Relaxed structures: WTeS on Mo0.75W0.25Se2

In the stack, the two sheets are strained by up to about 3% to share a cell.

The stack (Mo9S13Se24Te13W16), relaxed in r2SCAN+rVV10:
75
Lattice="11.7724 0 0 -5.8862 10.1952 0 0 0 24.1326" pbc="T T F"
Se 7.85 0.003 7.031
Se 4.905 1.699 7.028
Se 10.788 1.699 7.031
Se 1.964 3.402 7.031
Se 7.85 3.395 7.031
Se -0.981 5.098 7.028
Se 4.901 5.098 7.031
Se -3.922 6.8 7.031
Se 1.964 6.793 7.031
Se -0.985 8.496 7.031
Se 4.905 8.496 7.027
Se -3.922 10.192 7.03
Mo 5.883 0.007 8.662
Mo 2.95 1.701 8.661
W 8.828 1.699 8.662
Mo -0.004 3.405 8.662
Mo 5.883 3.392 8.661
Mo -2.935 5.097 8.662
W 2.943 5.098 8.663
Mo -0.003 6.791 8.663
Mo 5.883 6.802 8.661
W -2.942 8.496 8.662
Mo 2.949 8.495 8.662
Mo 5.882 10.189 8.66
Se 1.963 0 10.287
Se 7.849 0.002 10.296
Se 4.905 1.702 10.299
Se 10.782 1.698 10.292
Se 1.961 3.403 10.295
Se 7.851 3.394 10.297
Se -0.981 5.099 10.3
Se 4.904 5.095 10.295
Se -3.917 6.8 10.29
Se 1.965 6.791 10.297
Se -0.983 8.5 10.294
Se 4.906 8.491 10.291
S 5.292 0.428 13.727
S 8.462 1.218 13.727
S -0.139 2.002 13.731
S 3.029 2.783 13.728
S 6.195 3.569 13.725
S -2.407 4.353 13.726
S 0.763 5.137 13.726
S 3.93 5.923 13.728
S 7.097 6.705 13.733
S -1.502 7.486 13.729
S 1.667 8.275 13.726
S 4.837 9.062 13.736
S -3.764 9.84 13.737
W 0.31 0.171 15.237
W 3.481 0.954 15.236
W 6.648 1.739 15.233
W 9.819 2.524 15.234
W 1.217 3.307 15.235
W 4.385 4.092 15.234
W 7.554 4.874 15.235
W -1.049 5.658 15.235
W 2.121 6.445 15.234
W 5.289 7.229 15.235
W -3.312 8.011 15.236
W -0.143 8.796 15.234
W 3.025 9.581 15.235
Te 5.291 0.431 17.167
Te 8.46 1.216 17.167
Te -0.143 2 17.167
Te 3.027 2.784 17.167
Te 6.196 3.568 17.167
Te -2.407 4.353 17.167
Te 0.763 5.137 17.167
Te 3.933 5.921 17.167
Te 7.102 6.706 17.167
Te -1.501 7.49 17.167
Te 1.668 8.274 17.167
Te 4.838 9.058 17.168
Te -3.765 9.842 17.168
